Relaxed surfaces of RbAsSeS5 (Pmn21)

Miller indices refer to the conventional cell with roughly a = 7.5 Å, b = 8.3 Å, c = 7.3 Å. A slab's termination, or an adsorbate's site, needn't be the most stable one. Unless it was free, the lattice is the bulk crystal's, which may come from another functional.

A (110) slab (4 As, 4 Rb, 20 S and 4 Se atoms), relaxed in r2SCAN+rVV10 with the first 12 atoms held:
32
Lattice="7.3415 0 0 0 11.128 0 0 0 27.1528" pbc="T T F"
S 1.26 10.5 11.829
Rb 3.67 7.764 11.968
S 4.931 4.352 12.357
Se 0.163 7.278 12.408
S 6.031 1.329 12.757
S 1.168 3.666 13.486
S 4.838 2.744 13.666
S 2.36 5.081 14.396
Se 3.834 10.26 14.745
S 1.26 2.058 14.796
Rb 0 9.774 15.184
S 4.931 7.038 15.324
S 1.239 9.675 7.919
S 2.394 11.123 8.813
Se 4.04 5.422 9.288
S 1.285 8.112 9.282
S 5.018 2.06 9.732
Rb 0.1 4.695 9.975
S 1.213 0.784 10.301
As 3.571 3.64 10.633
As 7.17 8.944 10.862
S 4.866 0.622 11.213
S 1.195 5.788 15.94
As 3.499 8.594 16.291
As 7.241 2.77 16.52
S 4.884 5.626 16.852
Rb 3.77 1.715 17.178
S 1.347 4.35 17.421
Se 0.37 0.988 17.865
S 4.956 9.426 17.87
S 6.065 6.415 18.34
S 4.91 7.863 19.233
